Relaxed surfaces of CaY2O4 (I-42d)

Miller indices refer to the conventional cell with roughly a = 7.1 Å, c = 7.1 Å. A slab's termination, or an adsorbate's site, needn't be the most stable one. Unless it was free, the lattice is the bulk crystal's, which may come from another functional.

A (100) slab (6 Ca, 24 O and 12 Y atoms), relaxed in r2SCAN with the first 16 atoms held:
42
Lattice="6.9937 0 0 0 7.0715 0 0 0 25.9073" pbc="T T F"
O 3.948 1.291 11.186
O 1.297 2.245 11.186
Ca 1.748 0 11.67
Ca 3.497 3.536 11.67
O 1.297 4.827 12.154
O 3.948 5.781 12.154
Y 6.12 5.304 12.637
O 6.542 0.484 12.961
O 5.697 3.052 12.961
Y 4.371 0.967 13.438
Y 0.874 2.569 13.438
O 2.2 0.484 13.915
O 3.045 3.052 13.915
Y 2.623 5.304 14.239
O 0.452 4.827 14.722
O 4.794 5.781 14.722
O 6.114 5.304 8.076
Ca 6.9 0.229 8.16
Ca 5.356 3.298 8.152
O 4.768 1.114 8.621
O 0.485 2.421 8.619
Y 2.63 1.765 9.3
O 3.129 3.947 9.325
O 2.116 6.658 9.321
Y 0.814 4.614 9.732
Y 4.436 5.982 9.727
O 5.699 3.972 10.433
O 6.544 6.629 10.434
Y 6.116 1.763 10.813
Ca 0.003 0.006 15.188
Ca 5.247 3.568 15.163
O 4.846 1.422 15.576
O 0.564 2.168 15.905
Y 2.702 1.557 16.276
O 2.229 6.354 16.309
O 2.95 3.814 16.792
Y 0.847 4.619 16.893
Y 4.316 5.733 17.155
O 6.443 6.559 17.307
O 5.814 3.835 17.442
Y 5.79 1.595 17.579
O 3.914 0.717 18.014

A (110) slab (12 Ca, 48 O and 24 Y atoms), relaxed in r2SCAN with the first 38 atoms held:
84
Lattice="6.9937 0 0 0 10.0006 0 0 0 30.301" pbc="T T F"
Y 6.12 0.566 12.084
O 3.948 1.245 12.08
Y 2.623 5.567 12.084
O 0.452 6.245 12.08
Ca 1.748 2.5 12.65
Ca 5.245 7.5 12.65
O 3.948 3.755 13.221
Y 6.12 4.434 13.217
O 0.452 8.756 13.221
Y 2.623 9.434 13.217
O 6.542 1.93 13.906
O 1.297 4.43 13.895
O 3.045 6.93 13.906
O 4.794 9.43 13.895
O 2.2 1.255 14.58
Y 4.371 1.934 14.584
O 5.697 6.256 14.58
Y 0.874 6.934 14.584
Ca 0 0 15.15
Ca 3.497 5 15.15
Y 0.874 3.067 15.717
O 5.697 3.745 15.721
Y 4.371 8.067 15.717
O 2.2 8.745 15.721
O 4.794 0.57 16.406
O 3.045 3.071 16.395
O 1.297 5.571 16.406
O 6.542 8.071 16.395
Y 2.623 0.566 17.084
O 0.452 1.245 17.08
Y 6.12 5.567 17.084
O 3.948 6.245 17.08
Ca 5.245 2.5 17.651
Ca 1.748 7.5 17.651
O 0.452 3.755 18.221
Y 2.623 4.434 18.217
O 3.948 8.756 18.221
Y 6.12 9.434 18.217
Ca 5.357 2.848 7.807
O 4.229 8.553 8.215
O 0.45 3.521 8.266
Y 6.279 9.07 8.369
Y 2.442 4.349 8.619
O 4.612 4.648 8.822
O 3.174 2.233 8.884
O 1.309 9.634 8.986
O 5.816 1.159 9.101
O 6.573 7.043 9.051
Y 0.939 1.75 9.609
Y 4.342 6.927 9.603
Ca 3.548 0.031 9.744
O 2.19 6.162 9.742
Ca 6.835 5.053 10.047
Y 0.977 8.03 10.678
O 5.774 8.838 10.719
Y 4.328 3.074 10.844
O 2.164 3.733 10.783
O 6.475 2.966 11.318
O 4.823 5.494 11.43
O 3.128 8.089 11.36
O 1.302 0.603 11.497
O 1.302 9.398 18.804
O 3.128 1.912 18.941
O 4.823 4.506 18.871
O 6.475 7.035 18.983
O 2.164 6.268 19.518
Y 4.328 6.927 19.457
O 5.774 1.163 19.582
Y 0.977 1.97 19.623
Ca 6.835 4.948 20.254
O 2.19 3.839 20.559
Ca 3.548 9.969 20.557
Y 4.342 3.073 20.697
Y 0.939 8.25 20.692
O 5.816 8.842 21.2
O 1.309 0.367 21.315
O 6.573 2.958 21.25
O 3.174 7.768 21.417
O 4.612 5.352 21.479
Y 2.442 5.651 21.682
Y 6.279 0.931 21.932
O 0.45 6.48 22.035
O 4.229 1.448 22.086
Ca 5.357 7.153 22.494

A (100) slab (6 Ca, 24 O and 12 Y atoms), relaxed in r2SCAN with the first 17 atoms held:
42
Lattice="6.9937 0 0 0 7.0715 0 0 0 25.5832" pbc="T T F"
Y 2.623 1.768 10.862
O 3.045 4.02 11.186
O 2.2 6.587 11.186
Y 0.874 4.503 11.663
Y 4.371 6.105 11.663
O 5.697 4.02 12.14
O 6.542 6.587 12.14
Y 6.12 1.768 12.464
O 3.948 1.291 12.946
O 1.297 2.245 12.946
Ca 1.748 0 13.431
Ca 3.497 3.536 13.431
O 1.297 4.827 13.915
O 3.948 5.781 13.915
Y 6.12 5.304 14.397
O 6.542 0.484 14.722
O 5.697 3.052 14.722
O 6.439 0.562 7.736
O 5.8 2.974 7.736
Y 4.431 1.289 8.107
Y 0.815 2.247 8.107
O 2.322 0.422 8.505
O 2.923 3.114 8.505
Y 2.623 5.304 9.05
O 0.562 4.794 9.558
O 4.683 5.813 9.558
Ca 5.412 3.705 9.736
Ca 6.827 6.903 9.736
O 4.778 1.392 10.379
O 0.467 2.144 10.379
Y 4.438 0.999 15.106
Y 0.808 2.537 15.106
O 2.319 0.454 15.826
O 2.926 3.082 15.826
Y 2.623 5.304 15.843
O 0.49 4.954 16.509
O 4.755 5.653 16.509
Ca 5.725 3.582 17.144
Ca 6.514 7.026 17.144
O 4.724 1.496 17.339
O 0.521 2.04 17.339
Y 2.623 1.768 17.545

A (211) slab (8 Ca, 32 O and 16 Y atoms), relaxed in r2SCAN with the first 20 atoms held:
56
Lattice="6.1017 0 0 -0.0897 9.9454 0 0 0 26.7769" pbc="T T F"
O 2.289 6.252 11.926
O 5.308 2.556 11.963
Y 3.014 3.843 12.011
Ca 0 5.028 11.978
Y 4.061 0.679 12.27
Y 1.039 8.139 12.405
O 2.326 1.967 13.098
O 5.34 6.935 13.101
O 0.253 0.084 13.413
O 3.283 8.752 13.364
O 1.323 4.378 13.796
O 4.373 4.383 13.805
Y 0.082 2.497 14.105
Ca 3.051 6.285 14.139
O 4.383 1.297 14.808
O 1.211 7.547 14.845
Ca 2.094 0.074 14.859
Y 5.018 8.835 14.893
Y -0.037 5.67 15.152
Y 3.133 3.185 15.287
O 2.726 0.379 7.725
Ca 4.953 5.876 7.971
O 3.485 4.088 8.149
O 0.47 4.187 8.057
Y 2.079 2.363 8.327
O 0.487 7.041 8.772
O 3.334 7.411 8.944
Y 1.536 8.884 8.917
Ca 4.392 9.922 9.038
O 0.273 1.238 9.07
Y 1.992 5.448 9.161
Y 5.208 3.202 9.554
O 3.419 1.863 10.127
O 1.314 3.776 10.526
O 4.409 5.138 10.52
O 5.491 9.105 10.912
O 2.414 9.243 10.881
Y 4.016 7.421 11.181
Ca 1.036 1.231 11.298
O 1.367 1.988 15.843
O 4.414 7.004 15.89
O 5.363 3.662 16.163
O 2.44 5.042 16.292
O 0.04 9.516 16.651
O 3.228 9.37 16.904
Ca 4.813 1.342 17.117
Y 2.247 7.231 17.252
Y 1.073 3.654 17.567
O 0.255 5.9 17.569
O 3.055 2.664 17.773
Ca 4.224 4.665 17.945
Y 5.32 7.801 18.032
Y 1.646 0.475 18.05
O 0.212 2.021 18.614
O 3.659 6.618 18.695
O 1.118 8.464 18.815

A (321) slab (12 Ca, 48 O and 24 Y atoms), relaxed in r2SCAN with the first 30 atoms held:
84
Lattice="6.1017 0 0 -2.1833 15.1757 0 0 0 27.625" pbc="T T F"
Y -1.055 11.679 11.967
Y 1.878 14.145 12.306
O 5.308 0.871 12.361
O 3.247 10.365 12.421
Y 4.09 5.817 12.564
O -0.771 7.723 12.618
O 2.28 7.726 12.628
Y 3.014 2.126 12.653
Ca 0 3.295 12.845
O 2.289 4.506 13.026
O 1.189 12.1 13.024
Ca 0.957 9.53 13.317
O 4.172 13.344 13.315
O 2.326 0.077 13.364
Y 1.039 6.268 13.855
Y 3.971 8.734 14.195
O -0.883 10.635 14.25
O 5.34 4.954 14.31
Y 0.082 0.406 14.453
O 1.323 2.312 14.506
O 4.373 2.315 14.516
Y 2.924 11.89 14.541
Ca -0.09 13.06 14.733
O 3.283 6.688 14.913
O 2.2 14.271 14.915
Ca 3.051 4.119 15.205
O 0.164 7.933 15.204
O 2.236 9.842 15.252
Y 3.133 0.857 15.744
Y -0.037 3.323 16.083
O 0.24 14.745 7.961
O 0.954 11.793 8.636
Y 1.952 1.51 8.812
Y 0.04 9.789 8.864
Y -0.819 13.077 8.942
O 3.399 3.226 8.953
O 0.389 3.59 8.995
Ca 2.063 14.271 9.059
O 0.068 0.359 9.253
Ca 4.942 5.322 9.307
O -0.575 7.692 9.271
O 2.046 9.114 9.578
O 4.393 10.974 9.585
Y 5.084 2.184 10.038
Y 1.979 4.274 10.407
O 3.327 0.703 10.472
O 3.089 6.222 10.47
Y 2.182 11.214 10.505
Ca 3.942 8.546 10.739
O 3.281 13.18 10.698
Y 1.004 7.514 10.806
O 0.188 13.263 10.815
O 1.272 2.313 11.219
O 0.229 9.97 11.168
O 0.199 5.493 11.36
Ca -1.194 15.045 11.407
O 4.252 3.626 11.544
O 1.196 5.207 16.198
O -0.841 14.738 16.155
Y 0.082 10.072 16.279
Y 5.027 6.462 16.399
O 4.165 12.137 16.451
O 1.2 12.051 16.74
O 5.309 1.189 16.808
Ca 2.045 7.414 16.914
O 4.353 8.748 16.896
O 2.274 2.523 17.116
O 4.396 4.383 17.068
Ca 2.656 13.955 17.198
Y 3.087 10.477 17.516
O 1.298 9.275 17.971
Y -0.532 12.9 18.047
Y 1.017 0.922 18.141
O 0.844 15.068 18.175
Y 1.97 4.549 18.305
O 3.445 6.375 18.398
O 0.271 6.436 18.489
Ca 4.081 1.943 18.62
O 0.133 3.172 18.736
O -1.182 10.821 18.703
O -1.98 14.24 18.853
Ca -0.548 8.596 18.964
Y 4.906 4.94 19.21
O 3.279 3.673 19.768

A (301) slab (10 Ca, 40 O and 20 Y atoms), relaxed in r2SCAN with the first 28 atoms held:
70
Lattice="7.0715 0 0 3.5358 11.0704 0 0 0 27.8485" pbc="T T F"
Y 1.768 1.575 11.945
Ca 7.072 4.369 11.867
O 3.052 8.523 11.905
O 4.02 1.071 12.117
O 5.781 6.608 12.111
Y 9.64 10.733 12.146
O 2.245 3.786 12.181
O 7.556 9.324 12.174
Y 5.304 8.82 12.347
O 6.587 1.872 12.387
Ca 3.536 6.026 12.425
O 8.362 6.299 13.028
Y 4.503 2.976 13.263
O 4.827 10.723 13.497
O 6.587 4.08 14.138
Ca 7.072 10.996 14.1
Y 8.839 8.202 14.179
O 2.245 2.165 14.344
O 4.02 4.881 14.408
Y 6.105 6.29 14.38
O 4.02 7.698 14.351
O 9.316 10.414 14.415
Y 1.768 4.377 14.58
O 6.587 8.499 14.621
Ca 7.072 1.583 14.659
O 4.827 1.856 15.262
Y 4.503 9.603 15.497
O 8.362 6.28 15.731
O 5.099 10.291 8.174
O 4.244 4.054 8.844
Y 0.638 0.875 9.005
Ca 4.008 8.847 9.448
O 5.629 0.16 9.685
Y 2.215 4.182 9.734
Ca 6.82 10.428 9.705
O 2.672 1.8 9.788
O 7.221 2.875 9.834
Y 5.266 5.747 9.809
O 7.498 5.578 9.973
O 6.048 8.172 10.031
Y 4.947 2.321 10.092
O 3.126 6.409 10.113
O 4.631 10.713 10.871
Y 8.04 7.405 11.028
O 4.882 4.144 11.427
Y 5.274 3.756 16.293
Ca 3.56 6.543 16.349
O 0.522 0.421 16.612
O 5.813 5.975 16.684
O 9.308 8.824 16.684
O 6.673 10.686 16.722
Y 2.467 1.876 16.782
O 7.464 3.298 16.751
Ca 7.081 8.3 16.78
Y 5.344 0.082 16.866
O 2.98 4.127 16.919
O 4.873 8.498 17.435
Y 7.945 5.292 17.698
O 4.726 2.134 17.897
O 3.215 6.201 18.711
Y 4.904 10.477 18.685
Ca 6.777 2.289 18.819
O 7.571 7.331 18.773
O 1.846 1.611 18.922
Y 9.617 8.38 18.908
O 9.814 10.658 18.871
Ca 3.797 3.844 19.05
Y 5.39 6.876 19.025
O 6.033 4.556 19.074
O 4.502 8.629 19.99
